Relaxed crystal structures

Ca2CdSb2 (Pnma), relaxed in HSE06+D3:
{"group": "Pnma", "cell": {"a": 7.012, "b": 4.581, "c": 17.175}, "sites": [["Ca", "4c", 0.0336, 0.25, 0.2303], ["Ca", "4c", 0.2322, 0.25, 0.4465], ["Cd", "4c", 0.1431, 0.25, 0.6493], ["Sb", "4c", 0.2344, 0.25, 0.0695], ["Sb", "4c", 0.2419, 0.25, 0.8178]]}

ScSbTe3 (Pnma), relaxed in HSE06+D3:
{"group": "Pnma", "cell": {"a": 10.255, "b": 4.109, "c": 14.257}, "sites": [["Sc", "4c", 0.1553, 0.25, 0.0354], ["Sb", "4c", 0.0429, 0.25, 0.6487], ["Te", "4c", 0.1629, 0.25, 0.4664], ["Te", "4c", 0.2874, 0.25, 0.2148], ["Te", "4c", 0.4938, 0.25, 0.6236]]}

SbAsSe3 (Pnma), relaxed in HSE06+D3:
{"group": "Pnma", "cell": {"a": 11.276, "b": 3.812, "c": 11.508}, "sites": [["As", "4c", 0.042, 0.25, 0.127], ["Sb", "4c", 0.1745, 0.25, 0.5262], ["Se", "4c", 0.1278, 0.25, 0.9347], ["Se", "4c", 0.322, 0.25, 0.7071], ["Se", "4c", 0.4454, 0.25, 0.133]]}
